Relaxed structures: amorphous SiO2/HfO2 with an oxide layer of 75% Ag and 25% Sm

Each slab has the added oxide between SiO2 below and HfO2 above. Learned potentials melted, quenched and relaxed it. DFT then relaxed only its middle, for up to 12 steps.

A slab (Ag6Hf24O102Si24Sm2), relaxed in r2SCAN:
158
Lattice="10.5 0 0 0 10.5 0 0 0 29" pbc="T T F"
O 3.55 8.438 5.341
O 6.117 7.909 5.403
O 0.806 8.001 5.535
O 8.722 7.001 5.574
O 2.307 5.9 5.782
O 5.354 0.035 6
O 6.654 5.325 6.043
Si 2.321 7.546 5.963
Si 4.986 8.916 6.028
Si 7.18 6.887 6.133
O 6.625 2.439 6.405
Si 10.06 7.42 6.439
Si 6.469 0.862 6.925
O 7.717 10.283 6.869
O 0.992 3.598 6.976
Si 6.401 3.985 6.986
Si 1.484 5.181 7.031
O 0.138 6.085 7.2
O 9.618 8.591 7.491
O 4.889 4.062 7.555
O 7.299 7.582 7.619
O 2.421 7.739 7.578
O 4.834 8.659 7.634
Si 8.091 9.01 7.856
O 7.447 4.266 8.185
Si 1.266 2.675 8.311
O 2.571 5.163 8.257
O 0.709 1.144 8.423
Si 3.432 8.661 8.428
O 2.777 10.134 8.421
O 6.251 1.048 8.55
O 2.889 2.609 8.502
Si 3.678 4.028 8.622
Si 1.532 0.083 9.313
O 7.853 9.573 9.347
O 0.494 3.479 9.506
Si 7.662 4.834 9.682
Si 6.764 0.19 9.836
O 0.772 9.216 9.78
O 3.642 7.997 9.873
O 8.655 6.073 10.044
O 4.068 4.116 10.166
O 6.251 5.426 10.196
O 8.419 3.572 10.415
O 5.471 9.915 10.465
O 1.924 0.816 10.724
Si 10.004 3.51 10.788
O 7.416 1.063 11.048
Si 5.067 4.908 11.174
Si 0.651 8.625 11.277
Si 3.533 7.617 11.426
O 9.977 7.612 11.529
O 10.245 2.109 11.582
Si 9.246 6.163 11.58
O 10.296 4.868 11.658
O 4.152 6.168 11.741
O 1.97 7.842 11.823
Si 0.872 1.023 11.952
Si 5.448 9.71 12.085
O 0.294 9.975 12.194
O 5.681 3.953 12.256
O 4.316 8.649 12.424
Si 7.13 0.688 12.632
O 7.005 9.499 12.601
O 5.414 0.728 12.75
O 8.298 6.186 12.864
Ag 3.995 2.735 13.045
O 1.599 1.443 13.297
Ag 7.41 3.733 13.597
O 7.969 1.402 13.733
O 2.279 3.825 14.145
Ag 10.112 9.079 14.085
Ag 1.857 6.189 14.318
Si 1.377 2.545 14.501
O 10.311 3.047 14.562
Sm 7.759 6.734 15.034
O 5.898 8.169 15.419
Ag 8.962 0.755 15.507
O 8.358 4.585 15.491
Ag 3.981 3.935 15.57
O 2.356 8.033 15.623
O 1.714 1.753 15.824
Si 9.836 4.062 15.752
O 9.672 8.096 15.848
O 0.363 5.326 15.873
O 5.67 5.639 15.996
Hf 4.197 7.175 16.006
Hf 0.824 8.74 17.01
O 10.241 0.13 17.181
O 10.133 3.324 17.209
O 3.187 5.776 17.154
Sm 6.56 8.905 17.444
O 7.649 6.758 17.549
O 7.702 0.351 17.598
O 5.049 3.286 17.553
Hf 1.148 1.58 17.741
Hf 1.25 5.157 17.709
O 2.162 10.276 17.726
O 2.23 3.386 17.796
O 7.528 3.401 17.809
Hf 6.338 5.05 17.829
O 4.605 7.832 17.835
O 5.074 0.067 17.853
O 1.438 7.171 18.123
Hf 6.24 1.726 18.238
O 9.98 8.654 18.74
O 10.075 5.299 18.941
Hf 9.05 0.003 19.064
Hf 9.005 3.483 19.144
Hf 3.334 6.874 19.104
Hf 3.568 0.036 19.181
O 10.159 1.74 19.235
Hf 3.727 3.508 19.172
O 4.878 5.3 19.188
Hf 8.855 6.987 19.194
O 2.359 1.65 19.564
O 7.634 5.216 19.646
O 7.621 8.722 19.611
O 7.664 1.713 19.711
O 4.861 1.818 19.657
O 2.319 5.139 19.663
O 2.813 8.73 19.744
O 3.584 3.47 21.301
O 8.834 3.468 21.299
O 3.585 6.959 21.3
O 8.834 6.964 21.299
O 3.588 10.46 21.295
O 8.84 10.462 21.299
O 1.055 3.463 21.49
O 6.305 3.464 21.494
O 1.056 6.962 21.491
O 6.306 6.962 21.496
O 1.06 10.463 21.498
O 6.311 10.461 21.488
Hf 2.171 1.714 21.78
Hf 7.423 1.714 21.776
Hf 2.175 5.214 21.782
Hf 7.424 5.213 21.782
Hf 2.175 8.711 21.777
Hf 7.426 8.712 21.781
Hf 4.837 3.463 22.886
Hf 10.086 3.463 22.884
Hf 4.837 6.961 22.887
Hf 10.088 6.962 22.885
Hf 4.84 10.46 22.879
Hf 10.087 10.462 22.887
O 3.544 8.713 23.25
O 0.731 1.714 23.309
O 3.54 1.715 23.251
O 5.981 1.71 23.301
O 8.788 1.716 23.252
O 0.735 5.21 23.308
O 3.541 5.22 23.26
O 5.985 5.209 23.311
O 8.792 5.22 23.257
O 0.737 8.71 23.307
O 5.987 8.714 23.308
O 8.794 8.715 23.257

A slab (Ag6Hf24O102Si24Sm2), relaxed in r2SCAN:
158
Lattice="10.5 0 0 0 10.5 0 0 0 29" pbc="T T F"
O 10.174 3.996 5.42
O 0.719 6.55 5.488
O 10.313 9.225 5.581
O 7.575 3.194 5.722
O 9.475 1.37 5.811
O 2.319 4.42 5.798
O 6.128 1.006 5.898
Si 9.132 2.937 6.128
O 4.923 3.544 6.073
Si 0.816 5 6.052
Si 0.765 8.012 6.191
O 4.152 6.164 6.341
O 2.261 8.677 6.252
Si 6.217 2.586 6.399
Si 10.264 0.127 6.465
O 5.412 8.695 6.475
Si 3.755 4.588 6.571
O 3.888 0.28 6.651
O 1.303 0.606 6.681
Si 5.433 10.312 6.792
Si 2.505 10.096 7.054
Si 4.936 7.294 7.217
O 9.269 3.171 7.732
O 0.504 5.069 7.65
O 6.242 6.45 7.664
O 0.287 7.834 7.736
O 9.679 10.195 7.928
O 6.409 2.52 8.024
O 3.454 4.271 8.135
O 8.171 8.088 8.085
O 6.099 10.469 8.275
Si 9.75 4.507 8.518
O 4.032 7.667 8.521
Si 9.619 8.668 8.486
O 8.523 5.543 8.644
O 2.544 9.824 8.646
Si 7.463 6.754 8.657
Si 6.594 1.3 9.085
Si 3.345 8.753 9.629
Si 3.517 4.027 9.724
O 8.025 1.127 9.805
O 3.587 2.37 9.92
O 10.252 4.114 10.004
O 6.803 6.799 10.13
O 9.955 8.582 10.066
O 4.827 4.858 10.227
O 2.106 8.144 10.455
O 4.08 10.055 10.464
O 5.823 1.446 10.555
O 2.253 4.561 10.557
Si 4.171 1.145 10.809
Si 5.496 6.181 10.935
Si 0.618 7.942 11.023
Si 0.734 4.784 11.131
O 0.361 6.366 11.132
O 4.505 7.494 11.089
Si 7.521 1.276 11.369
Ag 6.051 8.933 11.897
O 7.809 2.686 11.977
O 7.502 10.454 12.217
O 3.932 1.41 12.345
O 5.985 5.706 12.383
O 0.533 8.661 12.47
O 0.568 4.239 12.626
Ag 3.935 7.483 13.209
Ag 9.668 1.973 13.321
Ag 7.282 7.041 13.61
Sm 6.744 3.886 13.681
Si 3.673 1.528 13.955
O 8.604 5.021 14.05
Si 0.426 8.499 14.082
Ag 6.436 0.068 14.313
O 2.188 1.844 14.366
O 4.668 2.726 14.471
O 0.742 6.979 14.545
O 9.409 8.961 14.479
O 4.036 10.463 14.488
Hf 10.387 4.667 14.552
O 7.57 2.104 14.734
O 1.48 9.555 14.813
O 3.401 7.842 15.231
O 10.269 2.85 15.347
Si 3.064 9.409 15.379
O 2.411 4.899 15.491
O 5.806 5.127 15.48
O 7.527 7.572 15.747
Si 8.63 8.758 15.925
Hf 4.124 4.088 16.035
O 7.722 10.1 16.229
Sm 1.418 1.421 16.412
Hf 1.61 6.446 16.445
Hf 8.336 1.901 16.52
O 10.241 5.592 16.453
Hf 6.138 6.59 16.949
O 3.011 10.062 16.857
O 9.816 8.48 16.992
O 3.561 2.557 17.184
O 9.924 0.935 17.357
O 5.364 8.453 17.476
O 6.727 1.564 17.626
O 4.429 5.44 17.574
O 8.969 3.38 17.741
O 2.598 7.424 17.838
Hf 6.372 10.143 17.973
O 7.588 5.97 18.081
O 1.397 5.341 18.306
Hf 9.567 5.373 18.397
O 1.508 2.082 18.733
Hf 3.227 9.033 18.835
O 7.806 9.277 18.796
Hf 9.916 9.089 18.931
O 1.382 9.532 18.985
Hf 10.055 2.165 19.119
Hf 3.435 2.133 19.154
Hf 3.166 5.738 19.194
O 4.436 0.3 19.34
O 9.822 7.183 19.563
O 4.052 3.906 19.707
O 9.66 0.392 19.846
O 9.968 4.034 19.838
O 4.181 7.395 19.778
Ag 7.085 7.302 20.021
O 3.073 2.13 21.387
O 8.324 2.132 21.392
O 3.065 5.616 21.39
O 8.315 5.616 21.392
O 3.072 9.12 21.389
O 8.324 9.119 21.39
O 0.347 2.122 21.582
O 5.598 2.125 21.585
O 0.341 5.618 21.587
O 5.59 5.624 21.591
O 0.348 9.116 21.579
O 5.594 9.121 21.586
Hf 4.483 0.374 21.874
Hf 9.734 0.368 21.872
Hf 4.477 3.872 21.877
Hf 9.724 3.868 21.878
Hf 4.477 7.371 21.878
Hf 9.729 7.367 21.875
Hf 1.815 2.121 22.97
Hf 7.066 2.124 22.974
Hf 1.81 5.616 22.974
Hf 7.061 5.621 22.978
Hf 1.814 9.117 22.97
Hf 7.064 9.121 22.972
O 3.105 0.373 23.338
O 8.357 0.373 23.339
O 3.101 3.87 23.348
O 3.102 7.369 23.345
O 8.354 7.369 23.343
O 0.666 0.367 23.397
O 5.917 0.372 23.4
O 0.66 3.868 23.404
O 5.91 3.872 23.406
O 8.351 3.872 23.353
O 0.663 7.369 23.402
O 5.913 7.376 23.407

A slab (Ag6Hf24O102Si24Sm2), relaxed in r2SCAN:
158
Lattice="10.5 0 0 0 10.5 0 0 0 29" pbc="T T F"
O 3.506 0.895 5.235
O 6.03 0.002 5.362
O 0.724 1.404 5.386
O 8.492 1.073 5.463
O 3.828 8.836 5.674
Si 4.524 10.298 5.898
Si 2.151 1.126 6.118
Si 9.848 1.529 6.243
O 1.508 7.546 6.236
Si 7.138 0.727 6.308
O 4.62 3.964 6.348
O 7.426 4.479 6.292
O 1.972 4.996 6.444
O 9.909 5.659 6.526
O 9.697 3.078 6.649
Si 2.565 8.672 6.718
O 1.912 10.171 6.84
O 6.497 2.115 6.879
Si 0.924 6.165 6.91
O 2.488 2.455 7.014
Si 6.124 3.7 6.95
Si 3.104 3.962 7.015
Si 8.919 4.444 6.997
O 4.598 0.019 7.536
O 7.571 10.186 7.492
O 9.974 0.565 7.556
O 3.237 8.404 8.193
Si 8.942 10.105 8.374
O 6.092 4.233 8.494
O 3.309 4.565 8.48
O 0.801 6.593 8.479
O 8.658 4.427 8.616
O 9.435 8.549 8.608
Si 4.135 9.627 8.821
Si 10.454 7.604 9.434
Si 7.334 4.202 9.512
O 5.498 9.088 9.571
O 8.799 0.225 9.865
O 3.32 10.388 10.01
Si 3.158 4.37 10.062
O 7.352 2.812 10.341
O 0.835 8.564 10.383
O 4.026 3.066 10.524
O 1.619 4.135 10.49
O 9.539 6.803 10.474
O 7.364 5.385 10.601
O 3.734 5.72 10.711
Si 5.897 8.862 11.128
O 9.658 4.282 11.26
Si 8.818 5.656 11.285
O 3.24 8.218 11.441
Si 8.605 10.371 11.422
O 7.398 9.282 11.5
O 0.407 1.939 11.645
Si 0.558 3.517 11.57
O 5.668 7.333 11.591
Si 3.29 9.961 11.618
Si 4.1 6.889 11.756
Si 7.213 2.438 11.899
Si 4.222 2.384 11.974
Si 0.67 8.8 11.993
O 5.737 1.829 12.128
O 4.932 9.806 12.086
O 9.819 9.703 12.23
O 3.287 1.112 12.304
O 8.184 1.197 12.281
O 1.825 9.876 12.468
O 8.589 6.033 12.842
O 7.295 3.688 12.915
O 0.669 7.512 12.901
O 3.948 3.48 13.106
O 1.058 3.886 13.093
O 3.862 6.287 13.238
Sm 1.209 1.509 13.689
Si 7.829 4.959 13.801
Sm 1.65 5.87 13.909
Ag 5.846 0.044 13.986
Hf 4.832 4.644 14.414
O 6.529 5.747 14.374
O 8.782 4.407 14.945
Ag 7.194 7.99 14.889
Ag 8.227 0.135 15.301
O 10.309 0.895 15.401
O 5.603 3.195 15.522
O 3.343 5.196 15.525
O 2.126 2.391 15.805
O 0.765 5.347 15.884
O 8.697 7.071 16.351
Hf 9.415 5.242 16.619
Ag 5.8 9.895 16.631
O 8.091 1.981 16.69
Ag 3.048 0.766 16.774
Hf 2.262 4.15 16.802
Hf 10.115 1.691 17.22
Hf 6.441 2.889 17.266
O 0.148 3.615 17.698
O 7.587 4.47 17.655
O 3.948 9.667 17.698
O 7.608 9.517 17.754
O 4.07 3.693 17.863
O 0.14 8.859 17.985
O 1.275 0.976 18.221
Hf 8.868 7.947 18.203
O 2.055 5.443 18.395
O 9.761 6.054 18.599
O 6.219 1.463 18.727
O 9.299 0.942 18.951
O 4.287 6.801 19.067
O 7.374 7.013 19.206
Hf 3.861 4.929 19.448
Hf 4.048 8.684 19.366
Hf 0.452 10.084 19.431
Hf 7.456 0.075 19.494
Hf 0.496 4.706 19.516
Ag 4.028 1.566 19.581
Hf 7.562 5.172 19.583
O 5.78 4.231 19.958
O 2.238 3.766 20.145
O 9.186 3.976 20.107
O 9.101 9.148 20.051
O 2.215 9.155 20.06
O 5.794 9.36 20.058
O 0.482 5.227 21.693
O 3.967 5.228 21.694
O 7.472 5.226 21.689
O 0.481 10.478 21.697
O 3.976 10.476 21.701
O 7.479 10.477 21.703
O 0.481 2.7 21.896
O 3.979 2.7 21.894
O 7.483 2.701 21.891
O 0.475 7.952 21.889
O 3.974 7.951 21.895
O 7.476 7.951 21.886
Hf 2.229 3.818 22.182
Hf 5.729 3.817 22.175
Hf 9.232 3.815 22.178
Hf 2.225 9.068 22.182
Hf 5.726 9.068 22.185
Hf 9.227 9.068 22.181
Hf 0.481 1.229 23.285
Hf 3.98 1.231 23.285
Hf 7.482 1.234 23.285
Hf 0.475 6.482 23.279
Hf 3.972 6.479 23.279
Hf 7.474 6.481 23.274
O 5.722 5.188 23.644
O 9.226 5.19 23.645
O 2.232 2.38 23.712
O 5.733 2.38 23.705
O 9.23 2.381 23.712
O 2.226 5.188 23.655
O 2.221 7.631 23.709
O 5.727 7.628 23.707
O 9.222 7.63 23.706
O 2.228 10.437 23.657
O 5.729 10.438 23.658
O 9.234 10.438 23.655

A slab (Ag6Hf24O102Si24Sm2), relaxed in r2SCAN:
158
Lattice="10.5 0 0 0 10.5 0 0 0 29" pbc="T T F"
O 4.682 3.587 5.401
O 3.889 1.062 5.486
O 7.399 4.626 5.513
O 5.248 6.187 5.479
O 4.439 8.883 5.575
O 2.062 2.992 5.838
O 0.279 1.008 5.918
Si 5.783 4.693 5.897
Si 3.622 2.554 6.124
O 9.86 3.636 6.089
O 9.553 6.292 6.247
O 8.658 9.953 6.174
Si 5.192 7.603 6.274
Si 4.602 10.347 6.283
Si 0.587 2.57 6.41
Si 8.778 4.847 6.414
O 6.201 0.14 6.45
O 6.732 8.081 6.551
O 0.325 8.695 6.685
Si 10.162 10.208 6.715
Si 7.301 9.563 6.953
Si 10.303 7.266 7.339
O 5.727 4.439 7.489
O 4.367 7.405 7.644
O 3.867 2.398 7.744
O 4.069 10.345 7.828
O 0.714 2.523 8.026
O 8.222 4.952 7.96
O 1.017 6.368 7.955
O 10.142 0.188 8.269
Si 6.739 4.906 8.647
O 9.318 7.638 8.583
O 7.586 9.566 8.556
Si 4.22 1.172 8.77
Si 10.347 1.604 9.037
Si 4.479 6.776 9.117
O 6.015 6.262 9.181
O 3.198 5.742 9.3
Si 1.563 5.913 9.445
O 5.676 1.325 9.52
Si 8.497 8.644 9.528
O 9.312 2.692 9.635
O 6.616 3.944 9.893
O 0.674 4.627 9.93
O 3.183 1.059 9.982
O 0.663 1.101 10.318
O 4.349 7.912 10.258
O 9.509 9.454 10.514
O 1.323 6.978 10.642
O 7.477 7.972 10.602
Si 9.95 3.839 10.669
Si 6.161 1.349 11.096
O 8.693 4.678 11.2
Si 7.193 4.011 11.433
O 6.655 10.346 11.442
Si 3.415 0.859 11.577
O 7.275 2.361 11.632
Si 4.171 8.302 11.813
Si 0.623 1.552 11.856
Si 7.015 8.848 11.889
O 3.62 9.807 11.883
O 4.781 1.664 11.966
O 0.037 3.037 11.969
Si 9.808 9.463 12.1
O 2.177 1.572 12.314
Si 1.474 7.095 12.274
O 6.31 4.75 12.506
O 5.668 8.179 12.537
O 10.264 0.414 12.633
O 3.062 7.412 12.555
O 0.45 8.418 12.561
O 8.39 8.943 12.828
O 0.951 5.972 13.248
Ag 4.262 3.261 13.694
O 8.578 5.249 14.174
Sm 9.633 7.18 14.425
O 3.012 0.389 14.629
Sm 6.424 5.853 14.619
Ag 1.911 2.207 14.795
Ag 2.223 4.974 15.171
O 7.848 2.531 15.313
O 4.764 4.538 15.413
O 7.67 7.633 15.447
O 0.792 8.213 15.585
Ag 6.066 9.08 15.582
Hf 9.023 4.109 15.79
Hf 2.297 9.531 15.814
O 0.424 3.165 15.89
O 3.878 8.431 15.987
Ag 4.097 1.825 16.517
O 9.78 5.991 16.51
O 7.32 5.027 16.577
O 5.942 0.363 16.959
Hf 7.541 1.69 17.033
O 1.942 0.634 17.153
O 2.368 6.028 17.192
O 5.6 6.669 17.155
O 9.261 0.47 17.263
Hf 5.273 4.542 17.402
Hf 0.615 7.077 17.522
Hf 0.285 2.003 17.626
Hf 7.736 6.984 17.644
O 9.032 3.042 17.66
O 3.537 3.635 17.774
Hf 3.857 7.407 17.799
O 6.209 2.902 17.941
O 1.981 8.619 17.898
O 9.519 8.13 18.142
O 7.182 8.854 18.463
O 1.065 3.156 18.915
Hf 2.288 4.695 18.944
Hf 9.046 9.878 18.935
Hf 5.753 10.28 18.899
O 4.216 8.961 18.957
Hf 2.427 10.271 18.968
O 0.465 0.475 19.321
O 7.554 0.78 19.328
O 4.038 0.93 19.339
O 3.988 5.954 19.267
O 0.798 6.138 19.275
O 7.581 6.169 19.35
Ag 7.755 3.846 19.483
O 2.313 4.817 21.027
O 5.812 4.817 21.026
O 9.307 4.819 21.029
O 2.323 10.067 21.023
O 5.824 10.067 21.027
O 9.318 10.069 21.024
O 2.315 2.096 21.217
O 5.817 2.095 21.224
O 9.316 2.099 21.22
O 2.317 7.346 21.221
O 5.819 7.346 21.223
O 9.318 7.346 21.222
Hf 0.566 0.984 21.502
Hf 4.066 0.982 21.507
Hf 7.567 0.982 21.51
Hf 0.566 6.233 21.509
Hf 4.067 6.233 21.508
Hf 7.566 6.231 21.511
Hf 2.313 3.568 22.61
Hf 5.813 3.57 22.612
Hf 9.313 3.569 22.613
Hf 2.32 8.82 22.609
Hf 5.821 8.82 22.613
Hf 9.32 8.82 22.61
O 0.565 2.421 23.034
O 4.061 2.425 23.032
O 7.565 2.422 23.038
O 0.558 4.864 22.983
O 4.062 4.867 22.984
O 7.556 4.864 22.987
O 0.57 7.674 23.037
O 4.068 7.676 23.032
O 7.57 7.672 23.038
O 0.569 10.116 22.976
O 4.071 10.118 22.984
O 7.572 10.116 22.986

A slab (Ag6Hf24O102Si24Sm2), relaxed in r2SCAN:
158
Lattice="10.5 0 0 0 10.5 0 0 0 29" pbc="T T F"
O 6.337 0.711 5.544
O 6.951 3.549 5.475
O 4.456 2.57 5.845
O 8.089 6.135 5.8
O 9.718 8.455 5.857
Si 6.037 2.273 5.986
O 7.079 8.586 6.027
O 1.895 8.942 6.009
O 0.237 0.528 6.152
Si 7.242 4.876 6.447
Si 8.378 7.651 6.392
O 2.039 2.406 6.482
O 3.613 6.975 6.536
Si 0.393 9.435 6.451
O 4.548 9.423 6.516
Si 6.135 9.835 6.466
O 5.799 5.492 6.841
Si 3.227 8.515 6.864
O 9.952 2.892 6.973
Si 0.662 1.818 7.058
Si 3.451 2.865 7.101
O 3.433 4.455 7.383
Si 4.321 5.8 7.407
O 6.229 2.314 7.584
O 8.01 4.345 7.792
O 8.595 7.397 7.98
O 6.647 10.227 7.963
O 0.296 9.447 8.064
Si 8.977 3.139 8.255
O 2.76 8.645 8.438
O 3.767 2.085 8.518
Si 6.831 1.205 8.584
O 0.946 1.65 8.668
O 8.358 1.677 8.686
O 4.397 6.359 8.903
Si 1.286 8.733 9.125
O 0.512 7.299 9.302
Si 9.365 7.36 9.384
O 9.828 3.462 9.599
O 5.955 1.474 9.924
Si 4.54 2.319 9.926
Si 0.577 2.499 10
O 4.75 3.904 10.117
O 8.992 6.037 10.206
Si 4.544 5.538 10.348
O 8.886 8.635 10.315
O 1.69 3.53 10.529
O 1.341 9.549 10.489
O 3.047 5.731 10.987
O 3.661 1.62 11.099
O 0.252 1.41 11.18
O 5.691 6.022 11.327
Si 1.934 4.753 11.583
Si 9.458 5.786 11.741
Si 0.783 10.451 11.694
O 0.552 5.551 11.854
Si 8.791 8.73 11.936
O 8.56 4.634 12.359
O 10.022 9.707 12.43
Si 3.559 0.828 12.501
O 8.981 7.207 12.53
O 7.365 9.324 12.452
O 4.766 10.241 12.568
O 2.074 0.143 12.655
O 2.457 4.083 12.961
Ag 9.713 2.992 13.236
Sm 6.663 5.486 13.25
Si 5.981 9.474 13.319
O 3.628 1.863 13.733
O 5.468 7.973 13.701
O 5.126 3.958 13.768
Si 3.595 3.49 13.953
O 3.3 6.498 14.607
O 6.326 10.324 14.675
Ag 8.28 0.882 14.871
O 0.172 4.916 14.86
Si 4.646 7.255 14.981
O 7.684 4.006 15.124
O 9.98 2.07 15.211
O 5.813 6.209 15.448
O 3.21 3.855 15.491
Ag 1.426 1.254 15.585
Hf 1.814 5.51 15.779
O 4.371 8.427 16.095
Ag 0.111 9.09 16.086
Sm 5.717 3.973 16.172
Hf 9.406 3.95 16.18
O 3.457 0.755 16.353
O 1.514 7.38 16.521
Hf 5.284 10.486 16.509
Ag 7.659 7.417 16.738
O 6.107 1.733 17.148
O 0.621 4.798 17.31
O 8.291 5.406 17.353
O 6.806 9.303 17.428
Ag 8.618 0.184 17.479
O 8.983 2.612 17.772
O 3.051 5.904 17.788
Hf 3.088 8.034 17.768
O 1.668 9.552 17.808
O 1.277 2.181 18.171
Hf 2.821 0.949 18.339
O 4.375 9.796 18.332
O 5.347 4.275 18.417
Hf 1.03 5.668 19.059
O 4.722 7.383 19.075
O 4.258 1.947 19.193
Hf 6.143 2.31 19.199
O 10.024 7.159 19.156
O 9.824 0.26 19.349
Hf 10.225 2.316 19.272
Hf 8.417 5.678 19.285
Hf 6.059 8.992 19.311
Hf 4.188 5.45 19.41
Hf 0.489 9.152 19.417
O 10.019 4.392 19.626
O 6.873 0.442 19.735
O 2.053 7.538 19.675
O 2.449 4.393 19.83
O 7.343 7.433 19.796
O 1.964 0.169 19.944
O 7.394 3.939 19.864
O 0.738 2.225 21.443
O 5.987 2.225 21.45
O 0.738 5.726 21.445
O 0.739 9.225 21.445
O 5.988 9.224 21.45
O 5.987 5.725 21.45
O 3.265 2.22 21.645
O 8.513 2.22 21.645
O 3.265 5.721 21.643
O 8.514 5.721 21.645
O 3.266 9.22 21.642
O 8.516 9.22 21.646
Hf 2.153 0.47 21.929
Hf 7.402 0.469 21.934
Hf 2.153 3.97 21.928
Hf 7.402 3.971 21.934
Hf 2.153 7.47 21.928
Hf 7.402 7.47 21.934
Hf 4.738 2.219 23.035
Hf 9.99 2.22 23.029
Hf 4.737 5.72 23.034
Hf 9.989 5.72 23.03
Hf 4.738 9.219 23.033
Hf 9.99 9.218 23.032
O 0.785 0.474 23.402
O 6.034 0.472 23.406
O 0.785 3.971 23.4
O 6.034 3.972 23.408
O 0.786 7.473 23.402
O 6.033 7.473 23.408
O 3.593 0.47 23.456
O 8.845 0.47 23.457
O 3.593 3.971 23.456
O 8.845 3.971 23.456
O 3.592 7.47 23.455
O 8.845 7.469 23.459

A slab (Ag6Hf24O102Si24Sm2), relaxed in r2SCAN:
158
Lattice="10.5 0 0 0 10.5 0 0 0 29" pbc="T T F"
O 7.549 8.555 5.448
O 9.002 6.321 5.629
O 10.416 8.448 5.585
O 5.518 10.246 5.792
O 6.22 2.295 5.98
Si 8.935 7.883 5.989
O 3.552 1.296 6.089
O 8.865 1.651 6.173
O 2.024 6.709 6.242
O 2.268 9.375 6.201
O 0.997 1.225 6.318
O 8.237 4.099 6.439
O 0.493 4.634 6.388
Si 5.123 1.172 6.47
Si 1.264 8.144 6.488
Si 6.49 9.203 6.527
Si 2.34 0.419 6.724
Si 7.66 2.62 6.692
Si 9.44 5.14 6.657
Si 10.136 1.412 7.143
Si 1.809 5.321 7.108
O 3.163 4.462 7.41
O 5.609 8.139 7.382
O 8.773 8.165 7.598
O 7.305 10.165 7.575
O 9.89 0.076 8.021
O 0.75 8.021 8.038
O 5.156 1.197 8.108
O 9.471 5.821 8.135
O 10.246 2.674 8.171
O 2.434 0.303 8.333
O 7.465 2.416 8.296
Si 8.641 9.618 8.3
O 1.423 5.681 8.661
O 5.323 3.706 8.808
Si 4.047 4.688 8.802
O 4.529 6.225 8.814
Si 0.167 6.698 8.834
Si 5.025 7.752 8.858
Si 6.013 2.256 9.005
O 3.753 8.69 9.275
Si 2.866 9.976 9.626
Si 10.154 2.933 9.819
Ag 7.606 5.03 9.804
O 8.405 9.446 9.863
O 6.214 7.915 9.98
O 1.234 2.772 10.212
O 3.329 4.346 10.206
O 9.557 4.335 10.211
O 10.253 7.133 10.304
O 6.09 1.813 10.525
O 1.605 9.445 10.473
O 3.715 0.472 10.582
O 9.385 1.804 10.761
Si 7.322 8.762 10.842
Si 2.245 3.593 11.143
O 6.655 9.962 11.687
Si 9.76 7.381 11.829
O 8.156 7.746 11.788
Si 6.328 1.029 11.924
Si 1.651 9.047 12.048
Si 3.431 0.971 12.093
O 2.965 2.501 12.116
O 1.496 4.636 12.103
Si 9.139 1.977 12.376
O 0.112 8.641 12.421
O 2.571 7.806 12.451
O 7.486 1.891 12.644
O 9.896 6.068 12.734
O 2.38 10.399 12.747
O 4.931 0.998 12.82
O 9.711 3.415 12.907
Si 0.221 4.698 13.107
O 9.743 0.779 13.23
Hf 3.324 7.556 14.311
Ag 0.858 1.122 14.522
O 4.862 8.737 14.463
O 0.733 4.802 14.635
Ag 8.695 10.006 14.56
Ag 6.389 7.098 14.713
Ag 7.186 3.301 15.015
O 3.624 5.834 15.075
Sm 4.697 0.246 15.409
O 2.709 1.377 15.423
Ag 9.343 5.163 15.498
O 2.149 8.388 15.595
O 6.654 1.378 15.796
O 7.293 5.353 15.803
O 7.671 8.741 15.811
Sm 2.265 4.934 16.547
O 3.632 3.111 17.136
O 0.894 3.159 17.331
Hf 2.245 1.601 17.351
O 3.236 10.237 17.357
O 0.639 10.421 17.4
O 0.926 6.794 17.464
O 5.74 6.872 17.495
Hf 1.765 8.722 17.502
O 5.719 10.223 17.465
Hf 7.036 8.546 17.589
Hf 7.087 1.378 17.752
O 6.355 3.36 17.799
Hf 7.145 5.287 17.784
O 8.278 7.121 18.306
O 8.924 1.889 18.424
O 8.995 4.783 18.404
O 8.142 10.054 18.38
O 3.499 5.162 18.656
Hf 4.593 3.352 18.891
O 3.234 8.335 18.915
Hf 9.948 0.029 19.004
Hf 10.271 3.316 18.959
Hf 10.118 6.621 18.958
O 3.432 1.584 19.111
Hf 4.538 6.79 19.11
Hf 4.446 10.25 19.052
O 0.368 8.605 19.341
O 5.92 1.428 19.461
O 0.73 1.549 19.546
O 5.94 5.159 19.538
O 5.812 8.593 19.533
O 0.735 5.04 19.58
O 9.966 6.809 21.15
O 9.969 10.309 21.15
O 4.713 3.313 21.16
O 9.965 3.317 21.15
O 4.714 6.81 21.16
O 4.718 10.31 21.158
O 1.995 10.306 21.349
O 1.993 3.305 21.352
O 7.24 3.309 21.355
O 1.993 6.805 21.354
O 7.242 6.808 21.356
O 7.243 10.308 21.351
Hf 0.883 1.554 21.634
Hf 6.13 1.558 21.644
Hf 0.879 5.056 21.637
Hf 6.128 5.059 21.645
Hf 0.882 8.554 21.635
Hf 6.131 8.559 21.643
Hf 3.463 3.304 22.744
Hf 8.718 3.308 22.738
Hf 3.465 6.804 22.744
Hf 8.719 6.806 22.739
Hf 3.465 10.304 22.741
Hf 8.719 10.307 22.736
O 4.761 1.558 23.115
O 10.013 1.56 23.104
O 4.758 5.059 23.118
O 10.011 5.061 23.111
O 4.76 8.557 23.115
O 10.013 8.557 23.106
O 2.318 1.553 23.165
O 7.573 1.557 23.165
O 2.317 5.053 23.167
O 7.571 5.058 23.168
O 2.318 8.556 23.166
O 7.572 8.559 23.166
